Relaxed structures: Fm-3m HfC(100) on F-43m CuI(100)

13 cells of HfC(100) on 8 of CuI(100), with [05-1] along [001]; the film is strained by +1.4% and +1.4% in the plane and −0.3% along its normal. The learned potential PET-MAD placed the film on the substrate, for up to three pairs of terminations. DFT then relaxed up to 6 Å on each side of the interface, with the rest of the substrate held and the rest of the film rigid, and the same atoms of each slab alone.

The interface (65 C, 56 Cu, 65 Hf and 56 I atoms), relaxed in r2SCAN+rVV10:
242
Lattice="8.4643 8.4643 0 -8.4643 8.4643 0 0 0 44.8" pbc="T T F"
I -0.122 2.044 7.106
I -4.354 6.276 7.106
I 0.114 6.283 7.118
I 4.111 6.276 7.106
I -4.119 10.516 7.118
I -0.122 10.508 7.106
I 4.346 10.516 7.118
I 0.114 14.748 7.118
Cu 2.108 2.864 7.916
Cu -2.124 7.096 7.916
Cu 6.34 7.096 7.916
Cu 2.108 11.328 7.916
Cu 0.019 4.154 8.601
Cu -4.213 8.387 8.601
Cu -0.026 8.394 8.607
Cu 4.252 8.387 8.601
Cu -4.258 12.626 8.607
Cu 0.019 12.619 8.601
Cu 4.207 12.626 8.607
Cu -0.026 16.858 8.607
I -2.119 4.219 10.206
I -6.351 8.451 10.206
I 2.113 8.451 10.206
I -2.119 12.684 10.206
I 2.112 4.225 10.262
I -2.12 8.457 10.262
I 6.345 8.457 10.262
I 2.112 12.689 10.262
Cu -2.116 2.116 11.73
Cu 2.116 2.116 11.73
Cu -6.348 6.348 11.73
Cu -2.116 6.348 11.73
Cu 2.116 6.348 11.73
Cu 6.348 6.348 11.73
Cu -2.116 10.58 11.73
Cu 2.116 10.58 11.73
I 0 2.116 13.226
I -4.232 6.348 13.226
I 0 6.348 13.226
I 4.232 6.348 13.226
I -4.232 10.58 13.226
I 0 10.58 13.226
I 4.232 10.58 13.226
I 0 14.812 13.226
Cu 0 0 14.723
Cu -4.232 4.232 14.723
Cu 0 4.232 14.723
Cu 4.232 4.232 14.723
Cu -4.232 8.464 14.723
Cu 0 8.464 14.723
Cu 4.232 8.464 14.723
Cu 0 12.696 14.723
I -2.116 4.232 16.219
I 2.116 4.232 16.219
I -6.348 8.464 16.219
I -2.116 8.464 16.219
I 2.116 8.464 16.219
I 6.348 8.464 16.219
I -2.116 12.696 16.219
I 2.116 12.696 16.219
Cu -2.116 2.116 17.715
Cu 2.116 2.116 17.715
Cu -6.348 6.348 17.715
Cu -2.116 6.348 17.715
Cu 2.116 6.348 17.715
Cu 6.348 6.348 17.715
Cu -2.116 10.58 17.715
Cu 2.116 10.58 17.715
I 0 2.116 19.212
I -4.232 6.348 19.212
I 0 6.348 19.212
I 4.232 6.348 19.212
I -4.232 10.58 19.212
I 0 10.58 19.212
I 4.232 10.58 19.212
I 0 14.812 19.212
Cu 0 0 20.708
Cu -4.232 4.232 20.708
Cu 0 4.232 20.708
Cu 4.232 4.232 20.708
Cu -4.232 8.464 20.708
Cu 0 8.464 20.708
Cu 4.232 8.464 20.708
Cu 0 12.696 20.708
I 2.093 12.669 22.148
I -2.094 4.251 22.15
I 6.363 8.442 22.241
I -6.364 8.486 22.238
I -2.112 8.473 22.156
I 2.115 8.452 22.155
I -2.15 12.663 22.248
I 2.154 4.264 22.252
Cu -1.922 6.377 23.644
Cu 1.927 10.544 23.645
Cu 2.28 6.394 23.743
Cu -2.26 10.535 23.738
Cu 6.317 10.597 23.671
Cu 2.128 14.791 23.658
Cu 2.104 2.149 23.774
Cu -2.093 14.772 23.772
I -4.105 6.083 24.988
I 4.091 10.848 25.014
I -0.071 2.401 25.193
I 0.13 6.571 25.192
I -0.115 10.356 25.2
I 0.069 14.515 25.203
I 4.294 6.696 25.321
I -4.271 10.238 25.315
Cu -0.68 4.564 26.591
Cu -4.677 7.885 26.619
Cu 4.765 9.05 26.615
Cu 0.763 12.351 26.586
C -4.173 4.23 28.522
C -0.947 4.865 28.483
C 2.34 5.513 28.525
Hf -2.885 6.187 28.545
Hf 0.392 6.842 28.511
C -4.844 7.511 28.504
C -1.574 8.154 28.494
C 1.686 8.768 28.492
C 4.962 9.412 28.5
Hf -0.281 10.083 28.509
Hf 3 10.739 28.538
C -2.228 11.409 28.525
C 1.064 12.058 28.476
C -0.265 1.593 28.578
Hf -2.21 2.912 28.571
Hf 1.072 3.542 28.596
C 5.617 6.157 28.562
Hf 3.623 7.426 28.563
Hf 6.921 8.116 28.608
Hf -6.807 8.81 28.611
Hf -3.511 9.497 28.567
C -5.503 10.767 28.566
Hf -4.176 12.694 28.585
Hf -0.959 13.384 28.592
Hf 2.325 14.014 28.57
C 0.383 15.33 28.577
Hf -0.273 1.631 30.835
C -2.226 2.925 30.775
C 1.025 3.587 30.798
Hf -4.175 4.23 30.801
Hf -0.914 4.889 30.802
Hf 2.328 5.534 30.816
C -2.872 6.189 30.757
Hf 5.581 6.183 30.83
C 0.375 6.831 30.766
Hf -4.82 7.499 30.812
C 3.635 7.482 30.788
Hf -1.564 8.138 30.795
C 6.885 8.136 30.806
C -6.771 8.788 30.807
Hf 1.679 8.788 30.793
C -3.521 9.443 30.789
Hf 4.934 9.426 30.81
C -0.261 10.094 30.765
Hf -5.467 10.743 30.831
C 2.986 10.735 30.755
Hf -2.212 11.393 30.816
Hf 1.028 12.036 30.799
C -4.175 12.695 30.799
C -0.911 13.338 30.796
C 2.34 13.998 30.774
Hf 0.388 15.294 30.834
C -0.268 1.626 33.105
Hf -2.222 2.928 33.105
Hf 1.034 3.579 33.105
C -4.175 4.23 33.105
C -0.92 4.881 33.105
C 2.336 5.533 33.105
Hf -2.873 6.184 33.105
C 5.591 6.184 33.105
Hf 0.383 6.835 33.105
C -4.826 7.486 33.105
Hf 3.638 7.486 33.105
C -1.571 8.137 33.105
Hf 6.894 8.137 33.105
Hf -6.779 8.788 33.105
C 1.685 8.788 33.105
Hf -3.524 9.439 33.105
C 4.94 9.439 33.105
Hf -0.268 10.09 33.105
C -5.477 10.741 33.105
Hf 2.987 10.741 33.105
C -2.222 11.393 33.105
C 1.034 12.044 33.105
Hf -4.175 12.695 33.105
Hf -0.92 13.346 33.105
Hf 2.336 13.997 33.105
C 0.383 15.299 33.105
Hf -0.268 1.627 35.376
C -2.223 2.926 35.425
C 1.032 3.577 35.425
Hf -4.174 4.231 35.376
Hf -0.919 4.882 35.376
Hf 2.337 5.533 35.376
C -2.874 6.181 35.425
Hf 5.592 6.184 35.376
C 0.381 6.832 35.425
Hf -4.825 7.487 35.376
C 3.636 7.484 35.425
Hf -1.57 8.138 35.376
C 6.892 8.135 35.425
C -6.781 8.786 35.425
Hf 1.686 8.789 35.376
C -3.526 9.437 35.425
Hf 4.941 9.44 35.376
C -0.27 10.088 35.425
Hf -5.477 10.742 35.376
C 2.985 10.739 35.425
Hf -2.221 11.393 35.376
Hf 1.034 12.044 35.376
C -4.177 12.692 35.425
C -0.921 13.343 35.425
C 2.334 13.995 35.425
Hf 0.383 15.3 35.376
Hf -2.222 2.928 37.621
Hf 1.033 3.579 37.621
Hf -2.873 6.184 37.621
Hf 0.382 6.835 37.621
Hf 3.638 7.486 37.621
Hf 6.893 8.137 37.621
Hf -6.78 8.788 37.621
Hf -3.524 9.439 37.621
Hf -0.269 10.09 37.621
Hf 2.987 10.742 37.621
Hf -4.175 12.695 37.621
Hf -0.92 13.346 37.621
Hf 2.336 13.997 37.621
C -0.269 1.623 37.697
C -4.176 4.228 37.697
C -0.92 4.879 37.697
C 2.335 5.53 37.697
C 5.591 6.181 37.697
C -4.827 7.483 37.697
C -1.571 8.134 37.697
C 1.684 8.785 37.697
C 4.939 9.436 37.697
C -5.478 10.739 37.697
C -2.223 11.39 37.697
C 1.033 12.041 37.697
C 0.382 15.296 37.697

The strained slab of Fm-3m HfC(100) alone (65 C and 65 Hf atoms), relaxed in r2SCAN+rVV10:
130
Lattice="8.4643 8.4643 0 -8.4643 8.4643 0 0 0 22.4" pbc="T T F"
C -0.267 1.624 6.594
C -4.173 4.228 6.594
C -0.918 4.879 6.594
C 2.338 5.53 6.594
C 5.593 6.181 6.594
C -4.824 7.484 6.594
C -1.569 8.135 6.594
C 1.686 8.786 6.594
C 4.942 9.437 6.594
C -5.476 10.739 6.594
C -2.22 11.39 6.594
C 1.035 12.041 6.594
C 0.384 15.297 6.594
Hf -2.22 2.928 6.675
Hf 1.036 3.579 6.675
Hf -2.871 6.183 6.675
Hf 0.385 6.834 6.675
Hf 3.64 7.485 6.675
Hf 6.896 8.136 6.675
Hf -6.777 8.787 6.675
Hf -3.522 9.438 6.675
Hf -0.266 10.09 6.675
Hf 2.989 10.741 6.675
Hf -4.173 12.694 6.675
Hf -0.917 13.345 6.675
Hf 2.338 13.996 6.675
Hf -0.266 1.625 8.916
C -2.22 2.927 8.879
C 1.036 3.578 8.879
Hf -4.173 4.23 8.916
Hf -0.917 4.881 8.916
Hf 2.338 5.532 8.916
C -2.871 6.183 8.879
Hf 5.594 6.183 8.916
C 0.385 6.834 8.879
Hf -4.824 7.485 8.916
C 3.64 7.485 8.879
Hf -1.568 8.136 8.916
C 6.896 8.136 8.879
C -6.778 8.787 8.879
Hf 1.687 8.787 8.916
C -3.522 9.438 8.879
Hf 4.942 9.438 8.916
C -0.266 10.089 8.879
Hf -5.475 10.741 8.916
C 2.989 10.74 8.879
Hf -2.22 11.392 8.916
Hf 1.036 12.043 8.916
C -4.173 12.693 8.879
C -0.918 13.345 8.879
C 2.338 13.996 8.879
Hf 0.385 15.298 8.916
C -0.266 1.625 11.2
Hf -2.22 2.927 11.2
Hf 1.036 3.579 11.2
C -4.173 4.23 11.2
C -0.917 4.881 11.2
C 2.338 5.532 11.2
Hf -2.871 6.183 11.2
C 5.594 6.183 11.2
Hf 0.385 6.834 11.2
C -4.824 7.485 11.2
Hf 3.64 7.485 11.2
C -1.568 8.136 11.2
Hf 6.896 8.136 11.2
Hf -6.777 8.787 11.2
C 1.687 8.787 11.2
Hf -3.522 9.438 11.2
C 4.942 9.438 11.2
Hf -0.266 10.089 11.2
C -5.475 10.741 11.2
Hf 2.989 10.741 11.2
C -2.22 11.392 11.2
C 1.036 12.043 11.2
Hf -4.173 12.694 11.2
Hf -0.917 13.345 11.2
Hf 2.338 13.996 11.2
C 0.385 15.298 11.2
Hf -0.266 1.626 13.472
C -2.221 2.925 13.521
C 1.034 3.576 13.521
Hf -4.172 4.23 13.472
Hf -0.917 4.881 13.472
Hf 2.339 5.533 13.472
C -2.872 6.181 13.521
Hf 5.594 6.184 13.472
C 0.383 6.832 13.521
Hf -4.823 7.486 13.472
C 3.639 7.483 13.521
Hf -1.568 8.137 13.472
C 6.894 8.134 13.521
C -6.779 8.785 13.521
Hf 1.688 8.788 13.472
C -3.523 9.436 13.521
Hf 4.943 9.439 13.472
C -0.268 10.087 13.521
Hf -5.474 10.741 13.472
C 2.988 10.738 13.521
Hf -2.219 11.393 13.472
Hf 1.037 12.044 13.472
C -4.175 12.692 13.521
C -0.919 13.343 13.521
C 2.336 13.994 13.521
Hf 0.385 15.299 13.472
Hf -2.22 2.928 15.717
Hf 1.036 3.579 15.717
Hf -2.871 6.183 15.717
Hf 0.385 6.834 15.717
Hf 3.64 7.485 15.717
Hf 6.896 8.136 15.717
Hf -6.778 8.787 15.717
Hf -3.522 9.438 15.717
Hf -0.267 10.09 15.717
Hf 2.989 10.741 15.717
Hf -4.173 12.694 15.717
Hf -0.918 13.345 15.717
Hf 2.338 13.996 15.717
C -0.267 1.622 15.793
C -4.174 4.227 15.793
C -0.918 4.878 15.793
C 2.337 5.529 15.793
C 5.593 6.18 15.793
C -4.825 7.482 15.793
C -1.569 8.133 15.793
C 1.686 8.784 15.793
C 4.942 9.435 15.793
C -5.476 10.738 15.793
C -2.22 11.389 15.793
C 1.035 12.04 15.793
C 0.384 15.295 15.793

The interface (65 C, 56 Cu, 65 Hf and 56 I atoms), relaxed in r2SCAN+rVV10:
242
Lattice="8.4643 8.4643 0 -8.4643 8.4643 0 0 0 48" pbc="T T F"
I -0.016 2.108 7.053
I -4.248 6.34 7.053
I 4.216 6.34 7.053
I -0.016 10.572 7.053
Cu -0.004 0.801 9.156
Cu -0.004 3.424 9.152
Cu -4.236 5.033 9.156
Cu 4.228 5.033 9.156
Cu -4.236 7.657 9.152
Cu 4.228 7.657 9.152
Cu -0.004 9.265 9.156
Cu -0.004 11.889 9.152
I -2.119 4.234 10.373
I 2.111 4.23 10.374
I -6.351 8.466 10.373
I -2.121 8.462 10.374
I 2.114 8.466 10.373
I 6.343 8.462 10.374
I -2.119 12.698 10.373
I 2.111 12.694 10.374
Cu -2.106 6.347 11.88
Cu 2.11 6.347 11.876
Cu -6.338 10.579 11.88
Cu -2.122 10.579 11.876
Cu 2.126 10.579 11.88
Cu 6.342 10.579 11.876
Cu -2.106 14.812 11.88
Cu 2.11 14.811 11.876
I 0 2.116 13.379
I -4.232 6.348 13.379
I 0 6.348 13.379
I 4.232 6.348 13.379
I -4.232 10.58 13.379
I 0 10.58 13.379
I 4.232 10.58 13.379
I 0 14.812 13.379
Cu 0 0 14.875
Cu -4.232 4.232 14.875
Cu 0 4.232 14.875
Cu 4.232 4.232 14.875
Cu -4.232 8.464 14.875
Cu 0 8.464 14.875
Cu 4.232 8.464 14.875
Cu 0 12.696 14.875
I -2.116 4.232 16.372
I 2.116 4.232 16.372
I -6.348 8.464 16.372
I -2.116 8.464 16.372
I 2.116 8.464 16.372
I 6.348 8.464 16.372
I -2.116 12.696 16.372
I 2.116 12.696 16.372
Cu -2.116 2.116 17.868
Cu 2.116 2.116 17.868
Cu -6.348 6.348 17.868
Cu -2.116 6.348 17.868
Cu 2.116 6.348 17.868
Cu 6.348 6.348 17.868
Cu -2.116 10.58 17.868
Cu 2.116 10.58 17.868
I 0 2.116 19.364
I -4.232 6.348 19.364
I 0 6.348 19.364
I 4.232 6.348 19.364
I -4.232 10.58 19.364
I 0 10.58 19.364
I 4.232 10.58 19.364
I 0 14.812 19.364
Cu 0 0 20.86
Cu -4.232 4.232 20.86
Cu 0 4.232 20.86
Cu 4.232 4.232 20.86
Cu -4.232 8.464 20.86
Cu 0 8.464 20.86
Cu 4.232 8.464 20.86
Cu 0 12.696 20.86
I -2.116 4.232 22.357
I 2.116 4.232 22.357
I -6.348 8.464 22.357
I -2.116 8.464 22.357
I 2.116 8.464 22.357
I 6.348 8.464 22.357
I -2.116 12.696 22.357
I 2.116 12.696 22.357
Cu -2.083 2.114 23.842
Cu -6.338 6.342 23.846
Cu 6.329 6.351 23.837
Cu 2.108 10.586 23.841
Cu 2.099 6.345 23.865
Cu -2.11 6.355 23.868
Cu -6.327 10.584 23.861
Cu -2.119 10.573 23.871
I -4.242 6.39 25.34
I 0.017 10.543 25.34
I 4.247 10.572 25.299
I -0.013 14.825 25.308
I 0.006 2.137 25.376
I 0 6.323 25.391
I 4.239 6.324 25.368
I -4.234 10.607 25.393
Cu -3.497 4.216 26.501
Cu 0.9 8.416 26.532
Cu 3.462 8.448 26.525
Cu -5.12 8.527 26.549
Cu -0.74 12.726 26.507
Cu -0.936 4.199 26.559
Cu -7.686 8.495 26.551
Cu -3.299 12.745 26.571
I -2.271 4.46 28.64
I -6.409 8.035 28.621
I 2.199 8.745 28.631
I -1.962 12.328 28.627
C -0.751 1.777 31.768
Hf -2.707 3.078 31.833
C -1.393 5.039 31.799
C 1.847 5.683 31.773
C 5.1 6.338 31.771
C -5.299 7.63 31.794
Hf 3.152 7.635 31.836
C -2.056 8.288 31.772
Hf 6.406 8.291 31.848
Hf -7.266 8.947 31.832
C 1.185 8.945 31.799
C 4.457 9.592 31.769
C -5.96 10.896 31.775
Hf 2.498 10.898 31.849
C -2.718 11.536 31.796
C 0.549 12.193 31.771
C 3.8 12.847 31.772
Hf -1.407 13.504 31.831
Hf 1.852 14.147 31.849
C -0.107 15.449 31.768
Hf 0.55 3.736 31.856
Hf 3.799 4.381 31.856
Hf -3.359 6.34 31.856
Hf -0.106 6.987 31.861
Hf -4.007 9.593 31.859
Hf -0.755 10.241 31.858
Hf -0.755 1.777 34.09
C -2.708 3.08 34.053
C 0.549 3.731 34.058
C 3.802 4.385 34.058
Hf -1.408 5.031 34.096
Hf 1.853 5.687 34.095
C -3.358 6.336 34.059
Hf 5.106 6.337 34.09
C -0.104 6.988 34.061
Hf -5.316 7.64 34.094
C 3.152 7.639 34.054
Hf -2.057 8.29 34.098
C 6.408 8.29 34.053
C -7.266 8.941 34.054
Hf 1.202 8.941 34.095
C -4.01 9.591 34.06
Hf 4.455 9.592 34.089
C -0.756 10.244 34.06
Hf -5.966 10.892 34.094
C 2.502 10.895 34.055
Hf -2.705 11.549 34.095
Hf 0.546 12.2 34.092
Hf 3.805 12.844 34.092
C -1.406 13.499 34.053
C 1.848 14.149 34.055
Hf -0.104 15.452 34.088
C -0.755 1.779 36.379
Hf -2.708 3.081 36.379
Hf 0.548 3.732 36.379
Hf 3.803 4.383 36.379
C -1.406 5.034 36.379
C 1.85 5.685 36.379
Hf -3.359 6.337 36.379
C 5.105 6.337 36.379
Hf -0.103 6.988 36.379
C -5.312 7.639 36.379
Hf 3.152 7.639 36.379
C -2.057 8.29 36.379
Hf 6.407 8.29 36.379
Hf -7.266 8.941 36.379
C 1.199 8.941 36.379
Hf -4.01 9.592 36.379
C 4.454 9.592 36.379
Hf -0.755 10.243 36.379
C -5.963 10.894 36.379
Hf 2.501 10.894 36.379
C -2.708 11.545 36.379
C 0.548 12.196 36.379
C 3.803 12.848 36.379
Hf -1.406 13.499 36.379
Hf 1.85 14.15 36.379
C -0.103 15.452 36.379
Hf -0.754 1.78 38.65
Hf -1.405 5.035 38.65
Hf 1.85 5.686 38.65
Hf 5.106 6.337 38.65
Hf -5.312 7.64 38.65
Hf -2.056 8.291 38.65
Hf 1.199 8.942 38.65
Hf 4.455 9.593 38.65
Hf -5.963 10.895 38.65
Hf -2.707 11.546 38.65
Hf 0.548 12.197 38.65
Hf 3.804 12.848 38.65
Hf -0.103 15.453 38.65
C -2.709 3.079 38.699
C 0.546 3.73 38.699
C 3.801 4.381 38.699
C -3.361 6.334 38.699
C -0.105 6.985 38.699
C 3.15 7.636 38.699
C 6.406 8.287 38.699
C -7.267 8.939 38.699
C -4.012 9.59 38.699
C -0.756 10.241 38.699
C 2.499 10.892 38.699
C -1.407 13.496 38.699
C 1.848 14.147 38.699
Hf -2.708 3.081 40.895
Hf 0.547 3.732 40.895
Hf 3.803 4.383 40.895
Hf -3.359 6.337 40.895
Hf -0.104 6.988 40.895
Hf 3.152 7.639 40.895
Hf 6.407 8.29 40.895
Hf -7.266 8.941 40.895
Hf -4.01 9.592 40.895
Hf -0.755 10.243 40.895
Hf 2.501 10.894 40.895
Hf -1.406 13.499 40.895
Hf 1.849 14.15 40.895
C -0.755 1.776 40.971
C -1.406 5.032 40.971
C 1.849 5.683 40.971
C 5.104 6.334 40.971
C -5.313 7.636 40.971
C -2.058 8.287 40.971
C 1.198 8.938 40.971
C 4.454 9.589 40.971
C -5.964 10.891 40.971
C -2.709 11.543 40.971
C 0.547 12.194 40.971
C 3.802 12.845 40.971
C -0.104 15.449 40.971
